Relaxed crystal structures

La2MgTe4 (Fd-3m), relaxed in r2SCAN:
{"group": "Fd-3m", "origin": 2, "cell": {"a": 12.99}, "sites": [["La", "16c", 0, 0, 0], ["Mg", "8b", 0.375, 0.375, 0.375], ["Te", "32e", 0.2488, 0.2488, 0.2488]]}

ZnIr2Se4 (C2/m), relaxed in r2SCAN:
{"group": "I2/m", "cell": {"a": 6.697, "b": 3.833, "c": 10.71, "beta": 90.57}, "sites": [["Zn", "2a", 0, 0, 0], ["Ir", "4i", 0.9942, 0, 0.2436], ["Se", "4i", 0.3214, 0, 0.3666], ["Se", "4i", 0.3458, 0, 0.8596]]}

ZnIr2Se4 (P-3m1), relaxed in r2SCAN:
{"group": "P-3m1", "cell": {"a": 7.472, "c": 6.418}, "sites": [["Ir", "1a", 0, 0, 0], ["Ir", "3e", 0.5, 0, 0], ["Zn", "2d", "1/3", "2/3", 0.5631], ["Se", "2d", "1/3", "2/3", 0.1892], ["Se", "6i", 0.8297, 0.1703, 0.202]]}
